Relaxed point defects in Mg2ZnAs2 (P3m1)

Each is one defect in a periodic cell, named by the atoms that it adds and removes. Nearby atoms may have rearranged, and its site needn't be the most stable one. Unless it was free, the lattice is the bulk crystal's, which may come from another functional.

Na in place of one Mg atom (As38Mg37NaZn19, charge -1), relaxed in r2SCAN:
95
Lattice="10.3551 -3.5871 -6.7353 -2.071 10.7614 -6.7353 2.071 3.5871 13.4706" pbc="T T T"
As 8.289 7.12 -9.351
As 4.164 7.176 -9.393
Zn 6.238 8.401 -8.553
Zn 8.278 4.799 -8.498
Zn 2.087 8.367 -8.528
Mg 4.158 7.174 -6.757
Mg 10.348 -3.549 -6.722
Mg 8.319 -0.013 -6.723
Mg 6.218 3.582 -6.744
Mg 8.274 7.156 -6.733
As 6.224 1.189 -5.818
As 4.145 4.785 -5.812
As 8.27 4.775 -5.767
As 2.082 8.351 -5.812
As 6.209 8.378 -5.816
Mg 6.239 -1.196 -4.322
Mg 4.155 2.395 -4.295
Mg 8.31 2.373 -4.319
Mg 2.077 5.97 -4.299
Mg 6.208 5.989 -4.299
Mg -0.004 9.597 -4.323
Mg 4.143 9.571 -4.299
Mg 8.291 9.576 -4.305
Na 10.359 -1.187 -4.241
As 4.193 -0.016 -2.671
As 0.015 7.222 -2.679
As 2.076 10.775 -2.65
As 8.245 0.055 -2.61
As 2.088 3.59 -2.639
As 6.218 3.603 -2.64
As 10.374 3.599 -2.642
As 4.15 7.174 -2.642
As 8.299 7.183 -2.645
Zn 2.115 1.177 -1.78
Zn 6.221 1.218 -1.753
Zn 10.366 1.181 -1.821
Zn 0.015 4.839 -1.782
Zn 4.134 4.786 -1.772
Zn 8.288 4.791 -1.791
Zn 2.081 8.394 -1.795
Zn 6.215 8.367 -1.79
Mg 4.191 -0.028 -0.034
Mg 8.269 0.023 0.008
Mg 2.038 3.562 0.014
Mg 6.201 3.592 -0.002
Mg 10.355 3.575 -0.01
Mg -0.004 7.231 -0.036
Mg 4.131 7.167 -0.003
Mg 8.283 7.175 -0.007
Mg 6.157 10.734 -0.037
Mg 2.052 10.773 -0.016
As 2.132 1.145 0.859
As 10.359 1.189 0.93
As 4.12 4.777 0.928
As 8.28 4.779 0.922
As 0.001 4.862 0.858
As 2.071 8.384 0.931
As 6.201 8.353 0.931
As 10.348 8.377 0.912
As -0.018 11.959 0.926
As 4.116 11.96 0.925
As 6.204 1.211 0.965
Mg 4.11 2.385 2.416
Mg 8.301 2.405 2.442
Mg 2.044 5.964 2.414
Mg 6.203 5.97 2.434
Mg 10.353 5.987 2.435
Mg 0.005 9.571 2.44
Mg 4.144 9.578 2.434
Mg 8.289 9.603 2.412
As 8.262 -0.012 4.062
As 2.152 3.633 4.123
As 6.234 3.603 4.096
As 10.377 3.599 4.094
As 4.156 7.188 4.094
As 8.3 7.178 4.085
As 2.083 10.771 4.094
Zn 2.047 1.22 4.913
Zn 6.198 1.214 4.942
Zn 6.221 8.381 4.94
Zn 10.322 1.189 4.957
Zn 4.159 4.802 4.984
Zn 8.3 4.793 4.955
Zn 2.073 8.38 4.953
Zn 0.004 11.985 4.96
Mg 2.096 3.6 6.742
Mg 6.219 3.593 6.736
Mg 4.143 7.181 6.733
Mg 2.071 10.766 6.733
As 10.274 1.158 7.595
As 4.154 4.796 7.699
As 2.062 8.369 7.664
Mg 4.133 2.397 9.178
Mg 2.07 5.986 9.192
As 2.081 3.599 10.828
